Relaxed structures from a DFT study of Y on N's site in free-standing monolayer h-BN

They can include metastable forms and reference structures, such as a clean host or a free molecule. Learned potentials proposed many of the starting structures, and made any amorphous part.

A slab (B81N80Y, charge -1, net moment 3 μB), relaxed in HSE06:
162
Lattice="22.4557 0 0 -11.2278 19.4472 0 0 0 16" pbc="T T F"
B 2.409 4.219 6.845
N 2.451 5.691 6.828
N 4.963 5.734 6.824
B 3.699 6.43 6.815
B 6.209 6.463 6.832
N 1.234 7.888 6.845
N 3.721 7.887 6.802
N 6.221 7.91 6.811
B 2.479 8.613 6.817
B 4.969 8.621 6.8
B 7.469 8.641 6.822
N 2.492 10.064 6.815
N 4.984 10.072 6.793
N 7.479 10.087 6.808
B 1.248 10.788 6.844
B 3.739 10.793 6.804
B 6.232 10.807 6.796
B 8.726 10.819 6.822
N 1.256 12.234 6.849
N 3.749 12.241 6.809
N 6.245 12.255 6.793
N 8.736 12.265 6.81
B 2.503 12.96 6.835
B 4.997 12.973 6.804
B 7.493 12.994 6.8
B 9.983 12.999 6.831
N 5.006 14.418 6.817
N 7.506 14.442 6.802
N 9.991 14.443 6.823
B 3.757 15.133 6.847
B 6.256 15.155 6.818
B 8.756 15.19 6.815
N 6.261 16.595 6.848
N 8.772 16.639 6.828
B 10.025 17.412 6.845
B 0.126 0.24 6.876
B 1.103 1.932 6.877
N 1.154 3.468 6.858
N 3.705 3.56 6.878
N 6.217 3.587 6.915
N 8.721 3.598 6.931
B 4.95 4.289 6.87
B 7.463 4.311 6.904
B 9.967 4.321 6.935
N 7.466 5.754 6.865
N 9.966 5.764 6.913
B 1.217 6.431 6.869
B 8.714 6.48 6.876
B 11.214 6.487 6.932
N 8.719 7.924 6.852
N 11.215 7.93 6.91
B -0.006 8.617 6.891
B 9.967 8.651 6.87
B 12.464 8.653 6.931
N -2.493 10.073 6.939
N 0.001 10.066 6.875
N 9.972 10.095 6.851
N 12.467 10.096 6.91
B -1.243 10.789 6.906
B 11.221 10.822 6.874
B 13.717 10.816 6.931
N -3.735 12.236 6.944
N -1.238 12.233 6.903
N 11.225 12.265 6.862
N 13.72 12.257 6.927
B -2.485 12.954 6.93
B 0.01 12.954 6.882
B 12.474 12.989 6.901
N -2.48 14.395 6.941
N 0.014 14.397 6.894
N 2.508 14.404 6.851
N 12.478 14.43 6.913
B -1.233 15.117 6.927
B 1.261 15.122 6.883
B 11.236 15.177 6.869
N -1.231 16.558 6.943
N 1.262 16.564 6.906
N 3.759 16.574 6.879
N 11.245 16.619 6.877
B 0.015 17.283 6.933
B 2.51 17.29 6.91
B 5.01 17.304 6.895
B 7.514 17.338 6.872
N 0.011 18.724 6.949
N 2.506 18.73 6.945
N 10.049 18.875 6.857
B 12.485 0.001 6.957
B 14.983 0.008 6.978
B 17.487 0.022 7.023
N 4.99 1.422 7.025
N 7.487 1.432 6.978
N 9.981 1.438 6.961
N 12.476 1.442 6.976
N 14.97 1.447 7.023
B 3.719 2.128 7.005
B 6.228 2.147 6.974
B 8.728 2.156 6.957
B 11.226 2.161 6.967
B 13.723 2.165 7.008
N 11.218 3.603 6.962
N 13.713 3.607 7.022
B 12.466 4.325 6.987
N -0.023 5.716 6.97
N 12.462 5.768 6.975
B -1.256 6.453 7.019
B 13.712 6.489 7.001
N -3.749 7.92 7.018
N -1.253 7.903 6.956
N 13.711 7.931 6.973
N 16.208 7.929 7.019
B -2.495 8.628 6.972
B 14.962 8.649 6.983
B 17.462 8.641 7.003
N -4.992 10.082 6.97
N 14.964 10.091 6.957
B -6.239 10.805 6.961
B -3.739 10.795 6.952
N -6.235 12.245 6.956
B -7.483 12.971 6.952
B -4.982 12.957 6.959
N -7.478 14.408 6.974
N -4.976 14.395 6.975
B -8.726 15.141 6.971
B -6.223 15.117 6.995
B -3.728 15.115 6.97
N -6.212 16.55 7.028
N -8.717 16.576 7.024
N -3.722 16.554 6.988
B -9.963 17.323 7.005
B -7.459 17.271 7.05
B -4.97 17.275 7.019
B -2.479 17.278 6.972
N -4.964 18.713 7.029
N -2.479 18.719 6.978
N 5.004 18.741 6.961
N 7.514 18.769 6.973
B -3.728 19.439 6.998
B -1.237 19.444 6.964
B 20 0.071 7.082
N 2.487 1.392 7.066
N 17.465 1.456 7.115
B 16.22 2.169 7.091
N 16.204 3.61 7.129
B -0.042 4.252 7.08
B 14.962 4.327 7.069
N -2.509 5.755 7.112
N 14.957 5.77 7.054
N 17.451 5.769 7.127
B 16.209 6.487 7.068
B 18.707 6.476 7.088
N -7.436 18.699 7.074
N -9.942 18.758 7.067
B -8.675 19.414 7.078
B -6.212 19.432 7.05
B 17.457 4.327 7.192
B 18.718 2.171 7.27
N 18.69 3.615 7.305
B 19.954 4.312 7.269
N 19.954 1.466 7.403
N -1.273 3.595 7.402
B 21.17 2.183 7.862
Y 0.639 1.067 9.207

A slab (B81N80Y, charge -2), relaxed in r2SCAN+rVV10:
162
Lattice="22.4948 0 0 -11.2474 19.4811 0 0 0 16" pbc="T T F"
N -1.249 12.265 6.434
N 1.25 12.265 6.431
N 3.749 12.266 6.447
B -2.499 12.987 6.44
B 0 12.986 6.425
B 2.5 12.987 6.433
N -2.5 14.431 6.434
N 0 14.43 6.413
N 2.501 14.431 6.426
B -1.251 15.153 6.424
B 1.251 15.153 6.42
N -1.25 16.595 6.43
N 1.251 16.596 6.426
B 0 17.317 6.433
N 0 18.759 6.446
B 7.488 0 6.541
B 9.994 -0.001 6.469
B 12.501 -0.001 6.466
B 15.008 0 6.532
N 9.996 1.442 6.484
N 12.499 1.442 6.481
N 15.002 1.442 6.55
B 8.741 2.161 6.522
B 11.248 2.162 6.485
B 13.755 2.161 6.517
N 8.745 3.606 6.527
N 11.248 3.606 6.494
N 13.75 3.606 6.524
B 9.994 4.326 6.508
B 12.501 4.326 6.507
N 9.997 5.771 6.506
N 12.499 5.771 6.506
B 8.743 6.491 6.52
B 11.248 6.492 6.502
B 13.752 6.491 6.521
N 6.246 7.935 6.528
N 8.747 7.936 6.506
N 11.248 7.937 6.5
N 13.749 7.936 6.508
N 16.25 7.935 6.531
B -2.493 8.649 6.545
B 2.494 8.649 6.542
B -4.992 8.653 6.528
B 4.993 8.653 6.523
B 7.494 8.657 6.508
B 9.996 8.659 6.502
B 12.499 8.659 6.504
B 15.002 8.657 6.512
N -4.997 10.1 6.492
N -2.497 10.098 6.488
N 0 10.098 6.487
N 2.498 10.098 6.483
N 4.997 10.1 6.485
N 7.497 10.102 6.493
N 9.997 10.103 6.505
N 12.498 10.103 6.508
N 14.998 10.102 6.5
B -6.246 10.824 6.493
B -3.746 10.82 6.477
B -1.248 10.818 6.469
B 1.249 10.818 6.466
B 3.747 10.82 6.47
B 6.247 10.824 6.485
B 8.747 10.828 6.506
B 11.248 10.829 6.52
B 13.748 10.828 6.511
N -6.248 12.268 6.491
N -3.749 12.266 6.456
N 6.249 12.268 6.481
N 8.748 12.269 6.523
N 13.747 12.269 6.53
B -7.499 12.996 6.526
B -4.999 12.991 6.476
B 5 12.991 6.466
B 7.5 12.996 6.517
N -5 14.433 6.486
N 5.001 14.433 6.474
N 7.5 14.435 6.55
B -6.253 15.161 6.543
B -3.752 15.155 6.467
B 3.753 15.155 6.457
B 6.254 15.162 6.532
N -3.752 16.597 6.485
N 3.753 16.597 6.474
B -2.504 17.318 6.465
B 2.505 17.318 6.457
B 5.008 17.322 6.542
N -2.503 18.76 6.481
N 2.503 18.76 6.474
N 7.494 1.442 6.558
B 6.234 2.16 6.638
B 16.262 2.16 6.63
N 6.245 3.606 6.637
N 16.25 3.606 6.631
B 7.488 4.324 6.571
B 15.007 4.324 6.568
N 4.996 5.77 6.637
N 7.496 5.77 6.552
N 15 5.771 6.552
N 17.5 5.77 6.636
B -3.737 6.483 6.639
B 3.738 6.483 6.639
B 6.239 6.488 6.571
B 16.256 6.488 6.572
N -3.745 7.933 6.562
N -1.247 7.931 6.59
N 1.248 7.93 6.589
N 3.746 7.933 6.559
B 0 8.648 6.556
N 11.248 12.269 6.55
B 9.998 12.999 6.567
B 12.497 12.999 6.57
N -7.499 14.435 6.56
N 9.998 14.434 6.63
N 12.497 14.434 6.634
B -8.751 15.167 6.637
B 8.752 15.167 6.629
N -6.252 16.6 6.588
N 6.253 16.6 6.576
B -5.007 17.321 6.554
N -5.005 18.761 6.587
N 5.006 18.761 6.576
B 4.982 0.002 6.705
B 17.513 0.002 6.694
N 4.994 1.442 6.722
N 17.502 1.443 6.713
B 4.984 4.32 6.712
B 17.512 4.32 6.708
N -2.496 5.768 6.722
N 2.497 5.768 6.724
B -1.243 6.478 6.706
B 1.244 6.478 6.706
B 11.248 15.17 6.706
N -8.75 16.6 6.72
N 8.75 16.6 6.712
B -7.508 17.33 6.704
B 7.509 17.33 6.693
N 0 5.761 6.797
N 11.248 16.592 6.849
N -7.507 18.765 6.795
N 7.508 18.765 6.784
B 3.729 2.155 6.891
B 18.766 2.155 6.883
N 3.752 3.609 6.857
N 18.743 3.609 6.85
B -2.481 4.316 6.888
B 2.482 4.316 6.892
B -10 17.339 6.886
B 10 17.339 6.882
B 2.483 0.009 7.041
B 20.012 0.009 7.034
B 0 4.31 7.043
N 2.514 1.449 7.139
N 19.982 1.449 7.132
N -1.262 3.616 7.137
N 1.262 3.617 7.14
N -9.996 18.744 7.135
N 9.996 18.744 7.13
B 1.333 2.213 7.672
B 21.161 2.212 7.666
B 11.247 19.383 7.666
Y -0.004 1.439 9.587

A slab (B81N80Y, charge -2), relaxed in r2SCAN+rVV10:
162
Lattice="22.4948 0 0 -11.2474 19.4811 0 0 0 16" pbc="T T F"
Y -0.001 2.272 6.791
B 11.247 19.465 7.999
N -10.021 18.751 8.44
N 10.021 18.751 8.441
N 11.248 16.572 8.492
B 10.012 17.323 8.549
B 12.483 17.323 8.547
N 0 5.831 8.612
B 11.248 15.145 8.607
B 0 4.398 8.674
N -2.477 5.77 8.733
N 2.477 5.77 8.731
B -1.247 6.521 8.66
B 1.248 6.521 8.659
N -1.251 7.966 8.678
N 1.251 7.966 8.677
B -2.498 8.673 8.74
B 0 8.68 8.688
B 2.499 8.673 8.74
N 0 10.125 8.738
B 9.999 12.978 8.742
B 12.496 12.978 8.741
N 9.999 14.415 8.676
N 12.496 14.415 8.675
B 8.759 15.153 8.725
B 13.737 15.153 8.723
N -8.765 16.59 8.708
N 8.765 16.59 8.711
B 2.402 0.01 8.805
B 20.093 0.01 8.807
N -1.184 3.608 8.778
N 1.184 3.608 8.776
B -2.445 4.313 8.82
B 2.445 4.313 8.817
B -3.725 6.484 8.811
B 3.725 6.484 8.808
N -3.739 7.937 8.788
N 3.74 7.937 8.786
B -4.989 8.652 8.834
B 4.989 8.652 8.833
N -4.996 10.101 8.828
N -2.5 10.119 8.771
N 2.501 10.119 8.771
N 4.996 10.101 8.828
B -6.247 10.819 8.839
B -3.751 10.833 8.812
B -1.251 10.841 8.775
B 1.251 10.841 8.776
B 3.751 10.832 8.813
B 6.247 10.819 8.839
B 8.746 10.811 8.835
B 11.248 10.808 8.823
B 13.749 10.811 8.835
N 11.248 12.249 8.76
N -6.25 12.265 8.833
N -3.753 12.277 8.842
N -1.251 12.285 8.831
N 1.252 12.285 8.831
N 3.753 12.277 8.843
N 6.251 12.265 8.835
N 8.748 12.254 8.794
N 13.747 12.254 8.793
B 7.503 12.986 8.807
B 14.992 12.986 8.806
N -7.506 14.428 8.795
N 7.506 14.428 8.797
B -6.264 15.162 8.85
B -7.535 17.33 8.824
B 7.535 17.33 8.827
N 4.968 5.757 8.915
N 17.527 5.757 8.919
B 6.222 6.476 8.932
B 16.273 6.476 8.936
N 6.236 7.924 8.885
N 8.74 7.921 8.93
N 11.248 7.92 8.941
N 13.755 7.921 8.932
N 16.259 7.924 8.888
B 7.489 8.644 8.891
B 9.994 8.641 8.909
B 12.501 8.641 8.91
B 15.007 8.644 8.893
N 7.495 10.09 8.856
N 9.996 10.085 8.855
N 12.499 10.085 8.855
N 15.001 10.09 8.857
B -5.005 12.996 8.85
B -2.504 13.003 8.86
B 0 13.005 8.858
B 2.504 13.003 8.861
B 5.006 12.996 8.852
N -5.009 14.439 8.877
N -2.506 14.446 8.911
N 0 14.448 8.918
N 2.506 14.445 8.912
N 5.009 14.439 8.879
B -3.762 15.165 8.92
B -1.254 15.167 8.944
B 1.255 15.167 8.944
B 3.762 15.165 8.922
B 6.265 15.162 8.853
N -6.273 16.604 8.884
N 6.274 16.604 8.887
N -7.562 18.768 8.903
N 7.562 18.768 8.905
B 4.928 0.002 9.018
B 17.568 0.002 9.021
N 3.678 3.594 9.005
N 18.818 3.594 9.008
B 4.938 4.307 8.998
B 7.46 4.312 9.049
B 17.558 4.307 9.001
N 7.477 5.757 8.996
N 9.99 5.758 9.02
N 12.505 5.758 9.022
N 15.019 5.757 8.999
B 8.733 6.475 8.983
B 11.248 6.475 8.995
B 13.762 6.475 8.985
N -3.767 16.607 8.974
N -1.256 16.609 9.003
N 1.257 16.609 9.004
N 3.768 16.607 8.976
B -5.03 17.327 8.966
B -2.516 17.327 9.018
B 0 17.327 9.031
B 2.516 17.327 9.02
B 5.03 17.327 8.969
N -5.044 18.767 9.036
N 5.044 18.767 9.038
B 7.457 0.002 9.075
B 9.984 0.002 9.093
B 12.511 0.002 9.093
B 15.039 0.002 9.076
N 2.298 1.429 9.074
N 4.897 1.441 9.073
N 7.447 1.443 9.101
N 9.982 1.444 9.114
N 12.513 1.444 9.114
N 15.048 1.443 9.102
N 17.599 1.441 9.075
N 20.198 1.429 9.076
B 3.586 2.138 9.062
B 18.91 2.138 9.064
B 6.166 2.152 9.084
B 8.712 2.156 9.103
B 11.248 2.157 9.109
B 13.783 2.156 9.104
B 16.329 2.152 9.086
N 6.2 3.597 9.064
N 8.724 3.599 9.083
N 11.248 3.599 9.089
N 13.772 3.599 9.084
N 16.296 3.597 9.067
B 9.985 4.314 9.065
B 12.51 4.314 9.066
B 15.035 4.312 9.052
N -2.522 18.768 9.072
N 0 18.768 9.081
N 2.522 18.768 9.073
B -0.892 2.171 9.209
B 0.893 2.171 9.208

A slab (B81N80Y, charge -2, net moment 2 μB), relaxed in r2SCAN+rVV10:
162
Lattice="22.4948 0 0 -11.2474 19.4811 0 0 0 16" pbc="T T F"
Y -0.04 2.273 6.789
B 11.248 19.467 7.999
N -10.02 18.752 8.429
N 10.023 18.752 8.438
N 11.248 16.573 8.472
B 10.013 17.322 8.535
B 12.484 17.322 8.53
N 0 5.83 8.606
B -1.248 6.522 8.648
B 1.248 6.521 8.643
N 10 14.415 8.639
N 12.496 14.415 8.638
B 11.248 15.144 8.576
B 0 4.398 8.667
N -2.477 5.77 8.719
N 2.477 5.769 8.71
N -1.251 7.965 8.655
N 1.252 7.965 8.651
B -2.499 8.674 8.711
B 0 8.681 8.66
B 2.499 8.673 8.707
N -2.5 10.118 8.735
N 0 10.125 8.703
N 2.501 10.118 8.732
B -1.251 10.842 8.738
B 1.252 10.842 8.737
N 11.248 12.249 8.711
N 8.748 12.254 8.745
N 13.747 12.254 8.746
B 9.999 12.977 8.697
B 12.497 12.977 8.697
B 8.759 15.153 8.692
B 13.737 15.152 8.691
N -8.764 16.59 8.686
N 8.766 16.591 8.688
B 2.403 0.009 8.797
B 20.093 0.009 8.799
N -1.185 3.609 8.778
N 1.184 3.606 8.764
B -2.446 4.314 8.813
B 2.446 4.312 8.802
B -3.726 6.486 8.789
B 3.726 6.485 8.782
N -3.74 7.937 8.758
N 3.74 7.936 8.753
N 6.236 7.924 8.846
B 7.489 8.644 8.847
B -4.99 8.654 8.798
B 4.99 8.653 8.794
N -4.996 10.101 8.786
N 4.996 10.1 8.783
N 7.495 10.09 8.807
N 9.996 10.085 8.804
N 12.499 10.085 8.805
N 15.001 10.09 8.81
B -6.247 10.82 8.795
B -3.751 10.833 8.772
B 3.751 10.833 8.769
B 6.248 10.82 8.792
B 8.746 10.811 8.785
B 11.248 10.808 8.773
B 13.749 10.811 8.787
N -6.25 12.265 8.789
N -3.752 12.277 8.8
N -1.251 12.285 8.789
N 1.252 12.285 8.788
N 3.753 12.277 8.798
N 6.251 12.264 8.787
B -5.005 12.996 8.809
B -2.504 13.003 8.819
B 0.001 13.005 8.817
B 2.505 13.003 8.818
B 5.006 12.996 8.807
B 7.503 12.986 8.762
B 14.993 12.986 8.763
N -7.505 14.428 8.758
N -5.009 14.439 8.84
N 5.01 14.439 8.839
N 7.506 14.428 8.758
B -6.264 15.162 8.818
B 6.265 15.162 8.817
B -7.534 17.329 8.805
B 7.535 17.329 8.806
N 4.968 5.757 8.889
N 17.526 5.758 8.895
B 6.223 6.476 8.901
B 8.733 6.476 8.949
B 16.272 6.477 8.905
N 8.74 7.921 8.888
N 11.248 7.92 8.897
N 13.755 7.921 8.89
N 16.259 7.925 8.85
B 9.994 8.641 8.864
B 12.501 8.641 8.864
B 15.006 8.645 8.85
N -2.505 14.445 8.873
N 0.001 14.448 8.879
N 2.507 14.445 8.872
B -3.761 15.165 8.886
B -1.254 15.167 8.908
B 1.255 15.167 8.907
B 3.762 15.165 8.885
N -6.273 16.603 8.859
N -3.767 16.606 8.945
N 3.768 16.607 8.944
N 6.274 16.604 8.859
B -5.029 17.326 8.943
B 5.03 17.327 8.943
N -7.561 18.768 8.89
N 7.563 18.768 8.891
B 4.929 0.001 9.004
B 17.567 0.001 9.004
N 3.678 3.594 8.988
N 6.2 3.597 9.044
N 16.295 3.598 9.047
N 18.817 3.595 8.996
B 4.939 4.307 8.978
B 7.461 4.312 9.025
B 9.985 4.314 9.037
B 12.51 4.315 9.038
B 15.034 4.313 9.027
B 17.556 4.308 8.984
N 7.477 5.758 8.967
N 9.99 5.758 8.988
N 12.505 5.758 8.989
N 15.018 5.758 8.969
B 11.248 6.476 8.959
B 13.762 6.476 8.95
N -1.256 16.608 8.971
N 1.257 16.608 8.97
B -2.515 17.326 8.99
B 0.001 17.326 8.999
B 2.516 17.326 8.989
N -5.043 18.767 9.016
N -2.521 18.768 9.044
N 0.001 18.768 9.049
N 2.523 18.768 9.043
N 5.045 18.767 9.015
B 7.458 0.001 9.052
B 9.985 0.002 9.063
B 12.511 0.002 9.062
B 15.038 0.001 9.051
N 2.298 1.43 9.067
N 4.897 1.441 9.059
N 7.447 1.443 9.078
N 9.982 1.444 9.083
N 12.513 1.444 9.083
N 15.048 1.443 9.078
N 17.599 1.442 9.06
N 20.198 1.431 9.065
B 3.587 2.138 9.05
B 18.908 2.139 9.052
B 6.168 2.152 9.066
B 8.713 2.156 9.077
B 11.248 2.157 9.079
B 13.782 2.156 9.077
B 16.328 2.153 9.067
N 8.724 3.599 9.057
N 11.248 3.6 9.06
N 13.771 3.599 9.058
B -0.893 2.173 9.211
B 0.896 2.171 9.202

A slab (B81N80Y, charge -2), relaxed in r2SCAN+rVV10:
162
Lattice="22.4948 0 0 -11.2474 19.4811 0 0 0 16" pbc="T T F"
Y 0.768 2.129 6.799
B 11.248 19.444 7.946
N 10.014 18.744 8.349
N -10.029 18.732 8.418
N 11.243 16.563 8.457
B 10.007 17.315 8.483
B 12.478 17.306 8.523
N 9.996 14.41 8.634
N 12.494 14.41 8.644
B 11.244 15.136 8.572
N 8.761 16.586 8.645
B 20.088 0.008 8.717
N -1.184 3.611 8.731
B 0 4.4 8.698
N -2.476 5.771 8.699
N 0.001 5.833 8.65
B -1.247 6.523 8.662
B 1.247 6.526 8.702
N -3.74 7.936 8.749
N -1.251 7.967 8.677
N 1.251 7.97 8.707
B -2.499 8.674 8.719
B 0 8.683 8.699
N -2.501 10.119 8.746
N -0.001 10.127 8.736
N 11.246 12.246 8.721
B 9.997 12.974 8.702
B 12.495 12.973 8.705
N 7.504 14.426 8.747
B 8.755 15.149 8.673
B 13.735 15.146 8.688
N -8.767 16.582 8.675
B -8.843 19.479 8.71
N 1.194 3.63 8.829
B -2.441 4.311 8.766
B 2.448 4.33 8.843
N 2.479 5.782 8.772
B -3.724 6.484 8.763
B 3.728 6.493 8.821
N 3.741 7.942 8.798
N 16.259 7.923 8.83
B 15.006 8.642 8.836
B -4.989 8.652 8.787
B 2.499 8.676 8.756
B 4.991 8.656 8.826
N -4.996 10.1 8.785
N 2.5 10.121 8.773
N 4.996 10.104 8.815
N 7.494 10.09 8.825
N 9.996 10.084 8.813
N 12.499 10.083 8.807
N 15 10.088 8.807
B -6.248 10.817 8.793
B -3.752 10.832 8.776
B -1.252 10.842 8.756
B 1.25 10.842 8.769
B 3.751 10.834 8.801
B 6.247 10.82 8.814
B 8.746 10.81 8.798
B 11.247 10.806 8.78
B 13.748 10.808 8.789
N -6.251 12.262 8.789
N -3.754 12.277 8.801
N -1.253 12.286 8.799
N 1.25 12.286 8.808
N 3.752 12.279 8.817
N 6.25 12.265 8.801
N 8.747 12.252 8.755
N 13.746 12.251 8.752
B -5.007 12.995 8.805
B -2.506 13.003 8.818
B -0.002 13.006 8.824
B 2.503 13.003 8.829
B 5.004 12.996 8.816
B 7.501 12.984 8.767
B 14.992 12.982 8.764
N -7.507 14.424 8.755
N -5.011 14.438 8.826
N 5.007 14.439 8.83
B -6.266 15.159 8.801
B 6.262 15.16 8.796
N -6.276 16.602 8.824
N 6.27 16.602 8.817
B -7.537 17.324 8.767
B 7.53 17.327 8.751
N -7.563 18.766 8.82
N 7.558 18.765 8.817
B 4.928 0.003 8.913
B 17.564 0 8.933
N 2.291 1.439 8.895
B 3.596 2.148 8.946
N 18.816 3.59 8.922
B 17.557 4.304 8.921
N 4.972 5.763 8.899
N 7.479 5.759 8.943
N 12.505 5.757 8.949
N 15.019 5.756 8.926
N 17.526 5.756 8.851
B 6.225 6.479 8.903
B 8.735 6.476 8.929
B 11.248 6.475 8.93
B 13.762 6.474 8.916
B 16.273 6.474 8.869
N 6.238 7.927 8.865
N 8.741 7.921 8.887
N 11.248 7.919 8.885
N 13.755 7.919 8.871
B 7.49 8.645 8.86
B 9.994 8.64 8.862
B 12.501 8.639 8.855
N -2.508 14.446 8.858
N -0.002 14.449 8.869
N 2.504 14.446 8.865
B -3.764 15.165 8.861
B -1.257 15.168 8.885
B 1.252 15.167 8.889
B 3.76 15.165 8.867
N -3.77 16.607 8.901
N -1.259 16.609 8.929
N 1.254 16.609 8.934
N 3.765 16.606 8.908
B -5.031 17.327 8.888
B -2.518 17.328 8.936
B 2.513 17.327 8.945
B 5.027 17.326 8.895
N -5.046 18.769 8.936
B 7.456 0.003 8.97
B 9.983 0.003 8.991
B 12.508 0.002 8.998
B 15.035 0.001 8.988
N 4.896 1.444 8.954
N 7.447 1.444 8.991
N 9.981 1.444 9.008
N 12.512 1.443 9.015
N 15.046 1.442 9.01
N 17.595 1.439 8.987
N 20.192 1.424 8.989
B 18.906 2.135 8.977
B 6.17 2.155 8.978
B 8.713 2.157 9
B 11.247 2.157 9.01
B 13.781 2.155 9.01
B 16.327 2.15 8.997
N 3.686 3.599 8.959
N 6.204 3.598 8.982
N 8.725 3.599 8.993
N 11.248 3.599 8.999
N 13.771 3.598 8.997
N 16.295 3.595 8.982
B 4.945 4.312 8.95
B 7.464 4.314 8.974
B 9.986 4.314 8.983
B 12.51 4.313 8.984
B 15.034 4.31 8.97
N 9.991 5.757 8.953
B -0.002 17.328 8.951
N -2.524 18.769 8.972
N -0.002 18.769 8.987
N 2.52 18.768 8.985
N 5.041 18.766 8.954
B -0.913 2.158 9.062
B 0.871 2.178 9.201

A slab (B81N80Y, charge -2, net moment 4 μB), relaxed in r2SCAN+rVV10:
162
Lattice="22.4948 0 0 -11.2474 19.4811 0 0 0 16" pbc="T T F"
N -2.456 5.706 6.839
N 17.523 5.747 6.845
B -3.706 6.446 6.83
N -3.728 7.905 6.814
N 16.263 7.927 6.829
B -4.978 8.64 6.814
B -2.483 8.632 6.829
B 15.013 8.659 6.842
N -4.992 10.093 6.805
N -2.496 10.085 6.829
N 15.003 10.108 6.824
B -6.242 10.829 6.809
B -3.744 10.816 6.816
B 13.753 10.841 6.841
N -6.255 12.28 6.805
N -3.755 12.265 6.823
N 13.744 12.29 6.827
B -7.505 13.019 6.813
B -5.005 12.999 6.817
N -5.013 14.446 6.83
N -7.518 14.47 6.814
N 12.487 14.471 6.843
B -8.771 15.217 6.829
B -6.265 15.184 6.83
N -8.786 16.67 6.84
B -0.121 0.241 6.877
B -1.104 1.942 6.864
N -1.156 3.48 6.86
N 18.783 3.57 6.897
B -2.415 4.232 6.856
B 15.018 4.322 6.94
B 17.535 4.301 6.896
N 12.512 5.777 6.946
N 15.016 5.767 6.894
B -1.219 6.447 6.88
B 13.766 6.494 6.904
B 16.274 6.479 6.855
N -1.236 7.906 6.858
N 11.26 7.947 6.939
N 13.761 7.941 6.876
B 0.006 8.636 6.909
B 12.511 8.669 6.896
N 0 10.087 6.897
N 10.007 10.116 6.943
N 12.505 10.116 6.875
B -1.25 10.81 6.864
B 1.246 10.812 6.936
B 11.255 10.843 6.903
N -1.256 12.259 6.873
N 1.242 12.258 6.94
N 11.25 12.29 6.892
B -2.506 12.986 6.854
B -0.008 12.981 6.914
B 10 13.015 6.937
B 12.495 13.024 6.853
N -2.511 14.432 6.873
N -0.012 14.426 6.932
B -3.762 15.163 6.865
B -1.262 15.152 6.915
B 11.24 15.205 6.896
N -6.27 16.627 6.86
N -3.764 16.606 6.9
N -1.263 16.596 6.942
N 11.231 16.651 6.901
B -5.017 17.337 6.912
B -2.513 17.323 6.939
B -10.041 17.443 6.858
B -7.525 17.37 6.882
N -10.063 18.908 6.862
B 4.979 0.025 7.04
B 7.487 0.011 7.003
B 9.989 0.005 6.995
B 12.488 0 7.015
N 9.998 1.448 7.014
N 12.497 1.444 7.01
N 14.996 1.439 7.032
B 18.769 2.136 7.035
B 8.748 2.172 7.041
B 11.25 2.169 7.008
B 13.752 2.164 7.006
B 16.257 2.155 7.021
N 11.257 3.613 7.001
N 13.76 3.608 6.973
N 16.267 3.597 6.952
B 10.007 4.336 7.021
B 12.511 4.332 6.973
N 0.023 5.73 6.98
N 10.011 5.781 7.008
B 1.259 6.468 7.036
B 8.759 6.503 7.033
B 11.262 6.502 6.964
N 1.256 7.921 6.977
N 3.756 7.937 7.048
N 8.76 7.948 7.006
B 2.501 8.647 7
B 5.003 8.659 7.038
B 7.507 8.668 7.018
B 10.009 8.671 6.962
N 2.498 10.094 6.973
N 5.001 10.103 7.01
N 7.505 10.112 6.997
B 3.746 10.817 6.992
B 6.251 10.827 7.004
B 8.755 10.838 6.97
N 3.742 12.261 6.992
N 6.247 12.27 7.006
N 8.752 12.282 6.97
B 2.49 12.98 6.976
B 4.992 12.984 7.012
B 7.497 12.997 7.002
N 2.486 14.424 6.994
N 4.986 14.424 7.036
N 7.492 14.437 7.029
N 9.996 14.459 6.951
B 1.237 15.147 6.975
B 3.735 15.145 7.03
B 8.742 15.171 7.02
N 1.235 16.591 6.995
B -0.013 17.317 6.978
B 2.484 17.312 7.031
B 9.983 17.357 7.04
N -7.525 18.805 6.984
N -5.012 18.777 6.98
N -2.509 18.766 6.976
N -0.01 18.76 6.995
N 2.485 18.756 7.038
B 2.463 0.072 7.09
N 17.498 1.429 7.071
N 20.006 1.398 7.081
N 4.999 1.461 7.134
N 7.499 1.453 7.051
B 6.246 2.176 7.116
N 8.758 3.616 7.055
B 0.042 4.265 7.086
B 7.507 4.338 7.1
N 2.513 5.768 7.131
N 7.512 5.783 7.085
B 3.755 6.491 7.113
B 6.258 6.501 7.098
N 6.259 7.945 7.052
B 6.236 15.147 7.057
N 3.73 16.587 7.053
N 6.225 16.583 7.093
N 8.735 16.609 7.073
B 4.98 17.309 7.086
B 7.474 17.305 7.106
N 4.974 18.75 7.093
N 7.451 18.736 7.125
N 9.962 18.796 7.092
B 3.735 19.477 7.058
B 6.224 19.47 7.105
B 8.691 19.452 7.108
N 6.262 3.619 7.156
B 5.007 4.337 7.218
N 5.013 5.782 7.155
B 3.744 2.177 7.287
N 3.771 3.623 7.327
B 2.505 4.322 7.285
N 2.504 1.47 7.412
N 1.273 3.602 7.409
B 1.283 2.186 7.868
Y 21.821 1.08 9.195
